Relaxed structures: BaAlInPo4

The In and Al atoms of BaAlInPo4 were arranged in different patterns on the sites that they share. All patterns used one cell of 14 atoms with 4 of these sites, and the atoms and the lattice relaxed.

BaAlInPo4 (I222), relaxed in SOGGA (VASP):
{"group": "I222", "cell": {"a": 6.961, "b": 8.444, "c": 8.667}, "sites": [["Al", "2c", 0, 0, 0.5], ["Ba", "2a", 0, 0, 0], ["In", "2d", 0, 0.5, 0], ["Po", "8k", 0.2314, 0.1884, 0.6789]]}

BaAlInPo4 (P422), relaxed in PBEsol (VASP):
{"group": "P422", "cell": {"a": 8.627, "c": 7.034}, "sites": [["Al", "2f", 0, 0.5, 0.5], ["Ba", "1a", 0, 0, 0], ["Ba", "1d", 0.5, 0.5, 0.5], ["In", "2e", 0, 0.5, 0], ["Po", "8p", 0.1779, 0.3153, 0.7336]]}

BaAlInPo4 (P4222), relaxed in PBEsol (VASP):
{"group": "P4_222", "cell": {"a": 8.64, "c": 6.987}, "sites": [["Al", "2a", 0, 0, 0], ["Ba", "2c", 0, 0.5, 0], ["In", "2b", 0.5, 0.5, 0], ["Po", "4n", 0.174, 0.174, 0.25], ["Po", "4o", 0.3101, 0.3101, 0.75]]}

BaAlInPo4 (P4222), relaxed in SOGGA (VASP):
{"group": "P4_222", "cell": {"a": 8.569, "c": 6.949}, "sites": [["Al", "2a", 0, 0, 0], ["Ba", "2c", 0, 0.5, 0], ["In", "2b", 0.5, 0.5, 0], ["Po", "4n", 0.1758, 0.1758, 0.25], ["Po", "4o", 0.3082, 0.3082, 0.75]]}
